Relaxed crystal structures

Ni2MnTi3(PO4)6 (R3), relaxed in r2SCAN+U:
{"group": "R3", "cell": {"a": 8.594, "c": 20.383}, "sites": [["Ni", "3a", 0, 0, 0.0004], ["Ni", "3a", 0, 0, 0.4994], ["Mn", "3a", 0, 0, 0.1422], ["Ti", "3a", 0, 0, 0.3519], ["Ti", "3a", 0, 0, 0.6438], ["Ti", "3a", 0, 0, 0.8553], ["P", "9b", 0.0334, 0.365, 0.9129], ["P", "9b", 0.0413, 0.672, 0.4145], ["O", "9b", 0.0047, 0.1909, 0.306], ["O", "9b", 0.0011, 0.8092, 0.8098], ["O", "9b", 0.0171, 0.1787, 0.9246], ["O", "9b", 0.0173, 0.8381, 0.4234], ["O", "9b", 0.1193, 0.4499, 0.8498], ["O", "9b", 0.1622, 0.6932, 0.7336], ["O", "9b", 0.1679, 0.7038, 0.3566], ["O", "9b", 0.1618, 0.4946, 0.244]]}

CuFe2Ti3(PO4)6 (P1), relaxed in r2SCAN+U:
{"group": "P1", "cell": {"a": 8.417, "b": 8.418, "c": 8.536, "alpha": 90.88, "beta": 119.35, "gamma": 118.56}, "sites": [["Cu", "1a", 0, 0, 0], ["Fe", "1a", 0.7081, 0.6371, 0.3486], ["Fe", "1a", 0.709, 0.1304, 0.8484], ["Ti", "1a", 0.4111, 0.7816, 0.199], ["Ti", "1a", 0.418, 0.2776, 0.7042], ["Ti", "1a", 0.9949, 0.4917, 0.492], ["P", "1a", 0.2, 0.8898, 0.8044], ["P", "1a", 0.2067, 0.3893, 0.8921], ["P", "1a", 0.4914, 0.6773, 0.5915], ["P", "1a", 0.4989, 0.188, 0.3925], ["P", "1a", 0.9022, 0.5938, 0.0911], ["P", "1a", 0.9127, 0.0896, 0.3047], ["O", "1a", 0.0171, 0.2363, 0.8944], ["O", "1a", 0.0359, 0.7284, 0.6094], ["O", "1a", 0.0733, 0.9471, 0.8372], ["O", "1a", 0.1174, 0.4688, 0.733], ["O", "1a", 0.1333, 0.6437, 0.1565], ["O", "1a", 0.1349, 0.134, 0.4716], ["O", "1a", 0.2525, 0.6128, 0.5021], ["O", "1a", 0.2969, 0.1725, 0.2435], ["O", "1a", 0.3184, 0.8244, 0.9658], ["O", "1a", 0.3281, 0.3214, 0.8537], ["O", "1a", 0.3855, 0.0497, 0.7927], ["O", "1a", 0.3864, 0.5526, 0.0853], ["O", "1a", 0.5121, 0.0194, 0.3402], ["O", "1a", 0.5117, 0.5147, 0.6583], ["O", "1a", 0.5278, 0.1889, 0.5871], ["O", "1a", 0.5345, 0.692, 0.4334], ["O", "1a", 0.6384, 0.8678, 0.745], ["O", "1a", 0.6965, 0.3839, 0.431], ["O", "1a", 0.7331, 0.8941, 0.2856], ["O", "1a", 0.7369, 0.3942, 0.9335], ["O", "1a", 0.8657, 0.7436, 0.0285], ["O", "1a", 0.8699, 0.5678, 0.2566], ["O", "1a", 0.8848, 0.2461, 0.355], ["O", "1a", 0.8903, 0.0873, 0.1164]]}

NiMn2V3(PO4)6 (R3), relaxed in r2SCAN+U:
{"group": "R3", "cell": {"a": 8.523, "c": 20.714}, "sites": [["Ni", "3a", 0, 0, 0.0017], ["Mn", "3a", 0, 0, 0.1404], ["Mn", "3a", 0, 0, 0.6419], ["V", "3a", 0, 0, 0.2862], ["V", "3a", 0, 0, 0.4979], ["V", "3a", 0, 0, 0.7888], ["P", "9b", 0.0005, 0.2924, 0.8948], ["P", "9b", 0.0034, 0.7113, 0.3934], ["O", "9b", 0.0057, 0.8121, 0.3314], ["O", "9b", 0.0042, 0.1918, 0.8328], ["O", "9b", 0.0229, 0.8257, 0.4531], ["O", "9b", 0.0044, 0.1766, 0.5601], ["O", "9b", 0.0321, 0.8347, 0.0688], ["O", "9b", 0.1388, 0.4573, 0.6224], ["O", "9b", 0.1749, 0.4813, 0.889], ["O", "9b", 0.1722, 0.6884, 0.3887]]}

Ni2MnTi3(AsO4)6 (R3), relaxed in r2SCAN+U:
{"group": "R3", "cell": {"a": 8.935, "c": 20.77}, "sites": [["Ni", "3a", 0, 0, -0.0017], ["Ni", "3a", 0, 0, 0.5002], ["Mn", "3a", 0, 0, 0.1385], ["Ti", "3a", 0, 0, 0.3543], ["Ti", "3a", 0, 0, 0.6425], ["Ti", "3a", 0, 0, 0.857], ["As", "9b", 0.0337, 0.3666, 0.9127], ["As", "9b", 0.0401, 0.6708, 0.4145], ["O", "9b", 0.0008, 0.1825, 0.3106], ["O", "9b", 0.0006, 0.8149, 0.8141], ["O", "9b", 0.0201, 0.1722, 0.9256], ["O", "9b", 0.0112, 0.8426, 0.4256], ["O", "9b", 0.1208, 0.4616, 0.8447], ["O", "9b", 0.1755, 0.6994, 0.7308], ["O", "9b", 0.1786, 0.7119, 0.3532], ["O", "9b", 0.1649, 0.5083, 0.2422]]}

Cu2Ti3V(PO4)6 (P1), relaxed in r2SCAN+U:
{"group": "P1", "cell": {"a": 8.489, "b": 8.556, "c": 8.588, "alpha": 60.17, "beta": 60.67, "gamma": 60.35}, "sites": [["Cu", "1a", 0, 0, 0], ["Cu", "1a", 0.4791, 0.5616, 0.3564], ["Ti", "1a", 0.075, 0.6428, 0.6507], ["Ti", "1a", 0.5687, 0.1437, 0.1456], ["Ti", "1a", 0.9158, 0.3629, 0.3722], ["V", "1a", 0.4228, 0.862, 0.8563], ["P", "1a", 0.2374, 0.9727, 0.2449], ["P", "1a", 0.2405, 0.5455, 0.9688], ["P", "1a", 0.2545, 0.2555, 0.5381], ["P", "1a", 0.7441, 0.7534, 0.4664], ["P", "1a", 0.7522, 0.4553, 0.0374], ["P", "1a", 0.7545, 0.0356, 0.7584], ["O", "1a", 0.0613, 0.1267, 0.3129], ["O", "1a", 0.0647, 0.4983, 0.1296], ["O", "1a", 0.0744, 0.3175, 0.4932], ["O", "1a", 0.2262, 0.9564, 0.0811], ["O", "1a", 0.229, 0.7383, 0.9537], ["O", "1a", 0.2409, 0.0939, 0.727], ["O", "1a", 0.2469, 0.5647, 0.779], ["O", "1a", 0.2534, 0.7766, 0.4087], ["O", "1a", 0.2658, 0.425, 0.5478], ["O", "1a", 0.421, 0.01, 0.1888], ["O", "1a", 0.4235, 0.3827, 0.0081], ["O", "1a", 0.4324, 0.1991, 0.375], ["O", "1a", 0.5629, 0.8026, 0.626], ["O", "1a", 0.5677, 0.6165, 0.0131], ["O", "1a", 0.5744, 0, 0.8111], ["O", "1a", 0.7424, 0.4286, 0.2354], ["O", "1a", 0.7464, 0.5909, 0.4338], ["O", "1a", 0.7499, 0.923, 0.2783], ["O", "1a", 0.7564, 0.2254, 0.5964], ["O", "1a", 0.7665, 0.0441, 0.9286], ["O", "1a", 0.7666, 0.2636, 0.0488], ["O", "1a", 0.9227, 0.6968, 0.5117], ["O", "1a", 0.9311, 0.4982, 0.8799], ["O", "1a", 0.9354, 0.8729, 0.7005]]}

Cu2Ti3V(PO4)6 (P1), relaxed in r2SCANh:
{"group": "P1", "cell": {"a": 8.438, "b": 8.527, "c": 8.554, "alpha": 60.25, "beta": 60.82, "gamma": 60.43}, "sites": [["Cu", "1a", 0.0004, -0.0002, 0.0016], ["Cu", "1a", 0.4837, 0.5666, 0.3593], ["Ti", "1a", 0.0767, 0.6416, 0.6501], ["Ti", "1a", 0.5672, 0.1449, 0.1467], ["Ti", "1a", 0.9147, 0.363, 0.372], ["V", "1a", 0.4235, 0.8623, 0.8552], ["P", "1a", 0.2354, 0.9738, 0.2449], ["P", "1a", 0.2405, 0.5458, 0.9689], ["P", "1a", 0.2542, 0.2559, 0.5383], ["P", "1a", 0.7437, 0.7538, 0.4661], ["P", "1a", 0.754, 0.4553, 0.0355], ["P", "1a", 0.7564, 0.0343, 0.7592], ["O", "1a", 0.0587, 0.1286, 0.3107], ["O", "1a", 0.0653, 0.498, 0.1299], ["O", "1a", 0.075, 0.3161, 0.4917], ["O", "1a", 0.2237, 0.9555, 0.0818], ["O", "1a", 0.2281, 0.7393, 0.9533], ["O", "1a", 0.2407, 0.0943, 0.7271], ["O", "1a", 0.2483, 0.564, 0.7789], ["O", "1a", 0.2522, 0.7792, 0.4093], ["O", "1a", 0.264, 0.4255, 0.5482], ["O", "1a", 0.4187, 0.0139, 0.1868], ["O", "1a", 0.4243, 0.3835, 0.009], ["O", "1a", 0.4328, 0.1985, 0.3753], ["O", "1a", 0.562, 0.8049, 0.6241], ["O", "1a", 0.5715, 0.6157, 0.0061], ["O", "1a", 0.5751, -0.0008, 0.8131], ["O", "1a", 0.7438, 0.4319, 0.2322], ["O", "1a", 0.7463, 0.5903, 0.4345], ["O", "1a", 0.7499, 0.9225, 0.2774], ["O", "1a", 0.7583, 0.2238, 0.5962], ["O", "1a", 0.7697, 0.044, 0.9286], ["O", "1a", 0.7684, 0.2615, 0.0508], ["O", "1a", 0.9224, 0.6976, 0.512], ["O", "1a", 0.9345, 0.4959, 0.878], ["O", "1a", 0.9363, 0.8708, 0.7021]]}

NiMn2Ti3(PO4)6 (R3), relaxed in r2SCAN+U:
{"group": "R3", "cell": {"a": 8.566, "c": 20.935}, "sites": [["Ni", "3a", 0, 0, 0.0012], ["Mn", "3a", 0, 0, 0.1396], ["Mn", "3a", 0, 0, 0.6419], ["Ti", "3a", 0, 0, 0.2865], ["Ti", "3a", 0, 0, 0.497], ["Ti", "3a", 0, 0, 0.7899], ["P", "9b", 0.0003, 0.2932, 0.8954], ["P", "9b", 0.0028, 0.7085, 0.3928], ["O", "9b", 0.0035, 0.8117, 0.3324], ["O", "9b", -0.0006, 0.1879, 0.8348], ["O", "9b", 0.0224, 0.8256, 0.4511], ["O", "9b", 0.0047, 0.1771, 0.561], ["O", "9b", 0.0292, 0.8339, 0.0683], ["O", "9b", 0.1362, 0.4587, 0.6224], ["O", "9b", 0.1736, 0.4804, 0.8881], ["O", "9b", 0.1709, 0.6868, 0.3877]]}

NiMn2V3(AsO4)6 (R3), relaxed in r2SCAN+U:
{"group": "R3", "cell": {"a": 8.843, "c": 21.132}, "sites": [["Ni", "3a", 0, 0, 0.0046], ["Mn", "3a", 0, 0, 0.1419], ["Mn", "3a", 0, 0, 0.6414], ["V", "3a", 0, 0, 0.2842], ["V", "3a", 0, 0, 0.4997], ["V", "3a", 0, 0, 0.7865], ["As", "9b", -0.0008, 0.2896, 0.8952], ["As", "9b", 0.0023, 0.7113, 0.3933], ["O", "9b", 0.0073, 0.8183, 0.3264], ["O", "9b", 0.0091, 0.1883, 0.8278], ["O", "9b", 0.0332, 0.8363, 0.4574], ["O", "9b", -0.0065, 0.1632, 0.562], ["O", "9b", 0.0428, 0.8502, 0.0718], ["O", "9b", 0.1536, 0.4542, 0.6277], ["O", "9b", 0.1854, 0.4869, 0.8875], ["O", "9b", 0.1767, 0.6826, 0.3863]]}
